Relaxed structures: Pm-3m ZrRu(110) on R-3m KErS2(10-14)

9 cells of ZrRu(110) on 4 of KErS2(10-14), with [1-1-2] along [1-210]; the film is strained by +1.7% and −0.1% in the plane and −0.7% along its normal. The learned potential PET-MAD placed the film on the substrate, for up to three pairs of terminations. DFT then relaxed up to 6 Å on each side of the interface, with the rest of the substrate held and the rest of the film rigid, and the same atoms of each slab alone.

The interface (28 Er, 28 K, 45 Ru, 56 S and 45 Zr atoms), relaxed in r2SCAN+rVV10:
202
Lattice="7.9591 0 0 0 17.1939 0 0 0 43.2" pbc="T T F"
K 0.006 6.032 6.757
K 3.986 6.032 6.757
S 1.993 8.497 6.753
S 5.972 8.497 6.753
K 0.006 14.629 6.757
K 3.986 14.629 6.757
S 1.993 17.093 6.753
S 5.972 17.093 6.753
Er 0 1.643 7.146
Er 3.98 1.643 7.146
S 1.992 3.563 7.111
S 5.971 3.563 7.111
Er 0 10.24 7.146
Er 3.98 10.24 7.146
S 1.992 12.16 7.111
S 5.971 12.16 7.111
S 0.001 1.759 9.795
S 3.98 1.759 9.795
S 0.001 10.355 9.795
S 3.98 10.355 9.795
Er 1.989 3.681 9.863
Er 5.969 3.681 9.863
K 1.992 7.913 9.865
K 5.971 7.913 9.865
Er 1.989 12.278 9.863
Er 5.969 12.278 9.863
K 1.992 16.509 9.865
K 5.971 16.509 9.865
S 0 5.531 10.04
S 3.979 5.531 10.04
S 0 14.128 10.04
S 3.979 14.128 10.04
S 1.99 3.672 12.645
S 5.969 3.672 12.645
S 1.99 12.269 12.645
S 5.969 12.269 12.645
K 0 1.228 12.831
K 3.979 1.228 12.831
Er 0 5.527 12.831
Er 3.979 5.527 12.831
K 0 9.825 12.831
K 3.979 9.825 12.831
Er 0 14.124 12.831
Er 3.979 14.124 12.831
S 1.99 7.382 13.017
S 5.969 7.382 13.017
S 1.99 15.979 13.017
S 5.969 15.979 13.017
S 0 5.514 15.558
S 3.979 5.514 15.558
S 0 14.111 15.558
S 3.979 14.111 15.558
K 1.99 3.071 15.744
K 5.969 3.071 15.744
Er 1.99 7.369 15.744
Er 5.969 7.369 15.744
K 1.99 11.668 15.744
K 5.969 11.668 15.744
Er 1.99 15.966 15.744
Er 5.969 15.966 15.744
S 0 0.627 15.93
S 3.979 0.627 15.93
S 0 9.224 15.93
S 3.979 9.224 15.93
S 1.99 7.356 18.471
S 5.969 7.356 18.471
S 1.99 15.953 18.471
S 5.969 15.953 18.471
Er 0 0.614 18.657
Er 3.979 0.614 18.657
K 0 4.913 18.657
K 3.979 4.913 18.657
Er 0 9.211 18.657
Er 3.979 9.211 18.657
K 0 13.51 18.657
K 3.979 13.51 18.657
S 1.99 2.469 18.843
S 5.969 2.469 18.843
S 1.99 11.066 18.843
S 5.969 11.066 18.843
S 3.969 9.21 21.328
S 3.967 0.626 21.403
S 7.952 0.617 21.439
K 1.985 6.753 21.438
S 0.011 9.201 21.352
Er 1.948 2.488 21.515
Er 5.984 2.488 21.528
Er 5.974 11.06 21.543
Er 2 11.083 21.586
K 6.018 15.321 21.617
K 5.926 6.786 21.669
S 4.012 12.983 21.716
K 1.955 15.306 21.655
S 3.967 4.231 21.774
S 7.932 4.282 21.897
S 7.948 12.891 21.853
S 5.841 10.85 24.208
K 4.033 0.015 24.304
K 3.921 8.648 24.313
K 0.031 8.652 24.299
S 2.134 11.025 24.289
S 2.122 6.355 24.354
Er 4.079 12.868 24.42
Er 3.88 4.375 24.487
K 0.01 17.191 24.491
Er 7.905 12.456 24.667
Er 0.042 4.8 24.752
S 1.901 2.599 25.037
S 5.715 6.313 24.992
S 6.048 2.731 25.052
S 1.954 14.392 25.217
S 6.099 14.552 25.152
Zr 2.606 6.564 27.005
Zr 5.447 10.512 26.985
Zr 2.553 12.266 27.12
Zr 2.687 0.909 27.206
Zr 0.028 2.674 27.198
Ru 2.783 3.825 27.22
Zr 5.465 4.709 27.195
Ru 5.262 13.255 27.224
Zr 0.055 14.39 27.23
Zr 5.347 16.183 27.219
Ru 5.295 1.721 27.279
Ru 5.532 7.592 27.258
Ru 2.764 15.39 27.312
Ru 0.093 5.612 27.429
Zr 0.064 8.543 27.359
Ru 2.664 9.477 27.395
Ru 0.012 11.447 27.389
Ru 0.047 17.14 27.52
Zr 4.024 8.538 29.4
Zr 6.67 0.885 29.529
Ru 1.393 1.883 29.506
Zr 4.04 2.808 29.469
Ru 6.684 3.734 29.504
Zr 1.393 4.707 29.483
Ru 4.025 5.651 29.454
Zr 6.66 6.617 29.523
Ru 1.378 7.573 29.523
Ru 6.661 9.481 29.502
Zr 1.397 10.458 29.529
Ru 4.039 11.425 29.461
Zr 6.653 12.352 29.473
Ru 1.366 13.319 29.5
Zr 3.997 14.242 29.452
Ru 6.649 15.188 29.517
Zr 1.38 16.185 29.534
Ru 4.025 17.143 29.513
Zr 2.698 0.891 31.779
Ru 5.351 1.846 31.779
Zr 0.045 2.802 31.779
Ru 2.698 3.757 31.779
Zr 5.351 4.712 31.779
Ru 0.045 5.667 31.779
Zr 2.698 6.622 31.779
Ru 5.351 7.578 31.779
Zr 0.045 8.533 31.779
Ru 2.698 9.488 31.779
Zr 5.351 10.443 31.779
Ru 0.045 11.399 31.779
Zr 2.698 12.354 31.779
Ru 5.351 13.309 31.779
Zr 0.045 14.264 31.779
Ru 2.698 15.22 31.779
Zr 5.351 16.175 31.779
Ru 0.045 17.13 31.779
Zr 6.681 0.892 34.101
Ru 1.37 1.846 34.085
Zr 4.027 2.802 34.101
Ru 6.676 3.757 34.085
Zr 1.375 4.712 34.101
Ru 4.023 5.667 34.085
Zr 6.681 6.623 34.101
Ru 1.37 7.578 34.085
Zr 4.027 8.533 34.101
Ru 6.676 9.488 34.085
Zr 1.375 10.444 34.101
Ru 4.023 11.399 34.085
Zr 6.681 12.354 34.101
Ru 1.37 13.309 34.085
Zr 4.027 14.265 34.101
Ru 6.676 15.219 34.085
Zr 1.375 16.175 34.101
Ru 4.023 17.13 34.085
Ru 5.352 1.842 36.154
Ru 2.699 3.753 36.154
Ru 0.046 5.663 36.154
Ru 5.352 7.574 36.154
Ru 2.699 9.484 36.154
Ru 0.046 11.395 36.154
Ru 5.352 13.305 36.154
Ru 2.699 15.215 36.154
Ru 0.046 17.126 36.154
Zr 2.702 0.893 36.39
Zr 0.049 2.803 36.39
Zr 5.355 4.714 36.39
Zr 2.702 6.624 36.39
Zr 0.049 8.535 36.39
Zr 5.355 10.445 36.39
Zr 2.702 12.356 36.39
Zr 0.049 14.266 36.39
Zr 5.355 16.176 36.39

The strained slab of Pm-3m ZrRu(110) alone (45 Ru and 45 Zr atoms), relaxed in r2SCAN+rVV10:
90
Lattice="7.9591 0 0 0 17.1939 0 0 0 22.4" pbc="T T F"
Zr 2.688 0.905 6.618
Zr 0.037 2.82 6.618
Zr 5.343 4.732 6.619
Zr 2.688 6.643 6.62
Zr 0.033 8.551 6.618
Zr 5.34 10.46 6.616
Zr 2.688 12.368 6.619
Zr 0.035 14.281 6.62
Zr 5.34 16.19 6.618
Ru 5.329 1.851 6.832
Ru 2.676 3.763 6.832
Ru 0.024 5.675 6.831
Ru 5.334 7.589 6.832
Ru 2.683 9.502 6.832
Ru 0.026 11.405 6.832
Ru 5.333 13.317 6.832
Ru 2.681 15.231 6.832
Ru 0.026 17.137 6.832
Zr 6.666 0.909 8.906
Ru 1.359 1.863 8.927
Zr 4.013 2.819 8.906
Ru 6.665 3.774 8.926
Zr 1.36 4.73 8.907
Ru 4.012 5.684 8.925
Zr 6.667 6.641 8.908
Ru 1.36 7.595 8.925
Zr 4.014 8.552 8.907
Ru 6.666 9.505 8.927
Zr 1.359 10.46 8.907
Ru 4.012 11.415 8.927
Zr 6.666 12.371 8.907
Ru 1.359 13.325 8.926
Zr 4.013 14.282 8.907
Ru 6.665 15.236 8.927
Zr 1.36 16.192 8.908
Ru 4.012 17.146 8.927
Zr 2.686 0.909 11.203
Ru 5.339 1.864 11.203
Zr 0.033 2.819 11.203
Ru 2.686 3.775 11.203
Zr 5.339 4.73 11.203
Ru 0.033 5.685 11.203
Zr 2.686 6.64 11.203
Ru 5.339 7.595 11.203
Zr 0.033 8.551 11.203
Ru 2.686 9.506 11.203
Zr 5.339 10.461 11.203
Ru 0.033 11.416 11.203
Zr 2.686 12.371 11.203
Ru 5.339 13.327 11.203
Zr 0.033 14.282 11.203
Ru 2.686 15.237 11.203
Zr 5.339 16.192 11.203
Ru 0.033 17.148 11.203
Zr 6.669 0.909 13.524
Ru 1.359 1.864 13.508
Zr 4.016 2.82 13.524
Ru 6.665 3.775 13.508
Zr 1.363 4.73 13.524
Ru 4.012 5.685 13.508
Zr 6.669 6.641 13.524
Ru 1.359 7.595 13.508
Zr 4.016 8.551 13.524
Ru 6.665 9.506 13.508
Zr 1.363 10.461 13.524
Ru 4.012 11.416 13.508
Zr 6.669 12.372 13.524
Ru 1.359 13.327 13.508
Zr 4.016 14.282 13.524
Ru 6.665 15.237 13.508
Zr 1.363 16.193 13.524
Ru 4.012 17.148 13.508
Ru 5.341 1.86 15.578
Ru 2.688 3.771 15.578
Ru 0.035 5.681 15.578
Ru 5.341 7.591 15.578
Ru 2.688 9.502 15.578
Ru 0.035 11.412 15.578
Ru 5.341 13.323 15.578
Ru 2.688 15.233 15.578
Ru 0.035 17.144 15.578
Zr 2.691 0.911 15.813
Zr 0.038 2.821 15.813
Zr 5.344 4.731 15.813
Zr 2.691 6.642 15.813
Zr 0.038 8.552 15.813
Zr 5.344 10.463 15.813
Zr 2.691 12.373 15.813
Zr 0.038 14.284 15.813
Zr 5.344 16.194 15.813
